Relaxed structures: Fm-3m KF(100) on P63mc GaN(10-10)

6 cells of KF(100) on 5 of GaN(10-10), with [001] along [0001]; the film is strained by +0.5% and −1.8% in the plane and +0.5% along its normal. The learned potential PET-MAD placed the film on the substrate, for up to three pairs of terminations. DFT then relaxed up to 6 Å on each side of the interface, with the rest of the substrate held and the rest of the film rigid, and the same atoms of each slab alone.

The interface (42 F, 70 Ga, 42 K and 70 N atoms), relaxed in r2SCAN+rVV10:
224
Lattice="0 5.1828 0 -15.9118 0 0 0 0 50.4" pbc="T T F"
N -12.729 3.224 7.07
N -9.547 3.224 7.07
N -6.364 3.224 7.07
N -3.182 3.224 7.07
N 0 3.224 7.07
Ga -12.731 5.015 7.334
Ga -9.548 5.015 7.334
Ga -6.366 5.015 7.334
Ga -3.183 5.015 7.334
Ga -0.001 5.015 7.334
N -14.321 0.658 7.948
N -11.139 0.658 7.948
N -7.957 0.658 7.948
N -4.774 0.658 7.948
N -1.592 0.658 7.948
Ga -14.319 2.605 7.874
Ga -11.137 2.605 7.874
Ga -7.954 2.605 7.874
Ga -4.772 2.605 7.874
Ga -1.59 2.605 7.874
N -14.32 3.223 9.795
N -11.137 3.223 9.795
N -7.955 3.223 9.795
N -4.773 3.223 9.795
N -1.59 3.223 9.795
Ga -14.322 5.163 9.849
Ga -11.139 5.163 9.849
Ga -7.957 5.163 9.849
Ga -4.774 5.163 9.849
Ga -1.592 5.163 9.849
N -12.731 0.646 10.712
N -9.549 0.646 10.712
N -6.367 0.646 10.712
N -3.184 0.646 10.712
N -0.002 0.646 10.712
Ga -12.728 2.606 10.702
Ga -9.546 2.606 10.702
Ga -6.364 2.606 10.702
Ga -3.181 2.606 10.702
Ga 0.001 2.606 10.702
Ga -12.729 0 12.551
Ga -9.547 0 12.551
Ga -6.365 0 12.551
Ga -3.182 0 12.551
Ga 0 0 12.551
N -12.729 3.23 12.551
N -9.547 3.23 12.551
N -6.365 3.23 12.551
N -3.182 3.23 12.551
N 0 3.23 12.551
N -14.321 0.639 13.47
N -11.138 0.639 13.47
N -7.956 0.639 13.47
N -4.774 0.639 13.47
N -1.591 0.639 13.47
Ga -14.321 2.591 13.47
Ga -11.138 2.591 13.47
Ga -7.956 2.591 13.47
Ga -4.774 2.591 13.47
Ga -1.591 2.591 13.47
Ga -14.321 0 15.307
Ga -11.138 0 15.307
Ga -7.956 0 15.307
Ga -4.774 0 15.307
Ga -1.591 0 15.307
N -14.321 3.23 15.307
N -11.138 3.23 15.307
N -7.956 3.23 15.307
N -4.774 3.23 15.307
N -1.591 3.23 15.307
N -12.729 0.639 16.226
N -9.547 0.639 16.226
N -6.365 0.639 16.226
N -3.182 0.639 16.226
N 0 0.639 16.226
Ga -12.729 2.591 16.226
Ga -9.547 2.591 16.226
Ga -6.365 2.591 16.226
Ga -3.182 2.591 16.226
Ga 0 2.591 16.226
Ga -12.729 0 18.063
Ga -9.547 0 18.063
Ga -6.365 0 18.063
Ga -3.182 0 18.063
Ga 0 0 18.063
N -12.729 3.23 18.063
N -9.547 3.23 18.063
N -6.365 3.23 18.063
N -3.182 3.23 18.063
N 0 3.23 18.063
N -14.321 0.639 18.982
N -11.138 0.639 18.982
N -7.956 0.639 18.982
N -4.774 0.639 18.982
N -1.591 0.639 18.982
Ga -14.321 2.591 18.982
Ga -11.138 2.591 18.982
Ga -7.956 2.591 18.982
Ga -4.774 2.591 18.982
Ga -1.591 2.591 18.982
Ga -14.303 0.01 20.828
Ga -11.156 0.01 20.828
Ga -7.953 0.007 20.82
Ga -4.773 0.015 20.831
Ga -1.595 0.007 20.82
N -14.292 3.235 20.825
N -11.167 3.235 20.825
N -7.947 3.233 20.821
N -4.774 3.24 20.818
N -1.6 3.233 20.821
N -9.547 0.639 21.703
N -6.366 0.632 21.742
N -3.181 0.632 21.742
N -0.001 0.64 21.703
Ga -15.888 2.579 21.66
Ga -9.571 2.579 21.66
Ga -6.347 2.575 21.7
Ga -3.2 2.575 21.7
N -12.729 0.627 21.758
Ga -12.729 2.571 21.786
N -15.902 3.255 23.515
N -9.557 3.255 23.516
Ga -15.892 0.017 23.583
Ga -9.567 0.017 23.584
N -6.344 3.241 23.602
N -3.203 3.241 23.603
Ga -12.729 0.009 23.683
Ga -6.36 0.013 23.65
Ga -3.186 0.013 23.65
N -12.729 3.224 23.706
Ga -7.976 2.425 24.072
Ga -1.571 2.426 24.072
Ga -14.379 2.473 24.397
Ga -11.08 2.473 24.397
Ga -4.774 2.463 24.415
N -14.336 0.622 24.46
N -11.123 0.622 24.46
N -7.977 0.646 24.471
N -4.773 0.611 24.478
N -1.57 0.646 24.471
F -15.003 2.858 26.28
F -10.456 2.858 26.281
F -4.775 2.839 26.382
K -15.377 0.181 26.901
K -10.085 0.182 26.901
K -4.776 0.137 27.116
K -7.394 2.616 27.246
K -2.156 2.614 27.246
K -12.73 2.727 27.398
F -7.392 0.009 27.652
F -2.158 0.007 27.651
F -12.73 0.136 27.66
F -7.421 2.665 29.99
F -2.128 2.665 29.99
F -15.387 0.119 30.069
K -12.731 0.116 30.1
F -10.074 0.12 30.069
K -7.44 0.078 30.094
F -4.775 0.116 30.055
K -2.11 0.078 30.094
K -15.376 2.709 30.067
F -12.73 2.707 30.081
K -10.085 2.71 30.068
K -4.775 2.705 30.075
K -15.383 0.103 32.711
F -12.731 0.103 32.711
K -10.079 0.103 32.711
F -7.427 0.103 32.711
K -4.775 0.103 32.711
F -2.123 0.103 32.711
F -15.383 2.694 32.711
K -12.731 2.694 32.711
F -10.079 2.694 32.711
K -7.427 2.694 32.711
F -4.775 2.694 32.711
K -2.123 2.694 32.711
F -15.383 0.103 35.362
K -12.731 0.103 35.362
F -10.079 0.103 35.362
K -7.427 0.103 35.362
F -4.775 0.103 35.362
K -2.123 0.103 35.362
K -15.383 2.694 35.362
F -12.731 2.694 35.362
K -10.079 2.694 35.362
F -7.427 2.694 35.362
K -4.775 2.694 35.362
F -2.123 2.694 35.362
K -15.383 0.103 38.013
F -12.731 0.103 38.013
K -10.079 0.103 38.013
F -7.427 0.103 38.013
K -4.775 0.103 38.013
F -2.123 0.103 38.013
F -15.383 2.694 38.013
K -12.731 2.694 38.013
F -10.079 2.694 38.013
K -7.427 2.694 38.013
F -4.775 2.694 38.013
K -2.123 2.694 38.013
F -15.382 0.108 40.676
K -12.721 0.11 40.665
F -10.078 0.108 40.676
K -7.418 0.11 40.665
F -4.774 0.108 40.676
K -2.114 0.11 40.665
K -15.373 2.701 40.665
F -12.73 2.7 40.676
K -10.069 2.701 40.665
F -7.426 2.7 40.676
K -4.766 2.701 40.665
F -2.122 2.7 40.676
K -15.383 0.102 43.319
F -12.733 0.102 43.296
K -10.079 0.102 43.319
F -7.429 0.102 43.296
K -4.776 0.102 43.319
F -2.125 0.102 43.296
F -15.385 2.693 43.296
K -12.731 2.694 43.319
F -10.081 2.693 43.296
K -7.427 2.694 43.319
F -4.777 2.693 43.296
K -2.123 2.694 43.319

The strained slab of Fm-3m KF(100) alone (42 F and 42 K atoms), relaxed in r2SCAN+rVV10:
84
Lattice="0 5.1828 0 -15.9118 0 0 0 0 30.24" pbc="T T F"
K -15.381 0.074 7.163
F -12.729 0.074 7.18
K -10.077 0.074 7.163
F -7.426 0.074 7.18
K -4.773 0.074 7.163
F -2.122 0.074 7.18
F -15.381 2.665 7.18
K -12.729 2.666 7.163
F -10.078 2.665 7.18
K -7.425 2.666 7.163
F -4.774 2.665 7.18
K -2.121 2.666 7.163
F -15.382 0.074 9.812
K -12.729 0.074 9.819
F -10.078 0.074 9.812
K -7.425 0.074 9.819
F -4.774 0.074 9.812
K -2.121 0.074 9.819
K -15.381 2.666 9.819
F -12.73 2.666 9.812
K -10.077 2.666 9.819
F -7.426 2.666 9.812
K -4.773 2.666 9.819
F -2.122 2.666 9.812
K -15.38 0.074 12.469
F -12.728 0.074 12.469
K -10.076 0.074 12.469
F -7.425 0.074 12.469
K -4.773 0.074 12.469
F -2.121 0.074 12.469
F -15.38 2.665 12.469
K -12.728 2.665 12.469
F -10.076 2.665 12.469
K -7.425 2.665 12.469
F -4.773 2.665 12.469
K -2.121 2.665 12.469
F -15.38 0.074 15.12
K -12.728 0.074 15.12
F -10.076 0.074 15.12
K -7.425 0.074 15.12
F -4.773 0.074 15.12
K -2.121 0.074 15.12
K -15.38 2.665 15.12
F -12.728 2.665 15.12
K -10.076 2.665 15.12
F -7.425 2.665 15.12
K -4.773 2.665 15.12
F -2.121 2.665 15.12
K -15.38 0.074 17.771
F -12.728 0.074 17.771
K -10.076 0.074 17.771
F -7.425 0.074 17.771
K -4.773 0.074 17.771
F -2.121 0.074 17.771
F -15.38 2.665 17.771
K -12.728 2.665 17.771
F -10.076 2.665 17.771
K -7.425 2.665 17.771
F -4.773 2.665 17.771
K -2.121 2.665 17.771
F -15.38 0.08 20.434
K -12.719 0.081 20.423
F -10.076 0.08 20.434
K -7.415 0.081 20.423
F -4.772 0.08 20.434
K -2.111 0.081 20.423
K -15.371 2.672 20.423
F -12.728 2.671 20.434
K -10.067 2.672 20.423
F -7.424 2.671 20.434
K -4.763 2.672 20.423
F -2.12 2.671 20.434
K -15.381 0.074 23.077
F -12.73 0.073 23.054
K -10.077 0.074 23.077
F -7.426 0.073 23.054
K -4.773 0.074 23.077
F -2.122 0.073 23.054
F -15.382 2.664 23.054
K -12.729 2.665 23.077
F -10.078 2.664 23.054
K -7.425 2.665 23.077
F -4.774 2.664 23.054
K -2.121 2.665 23.077
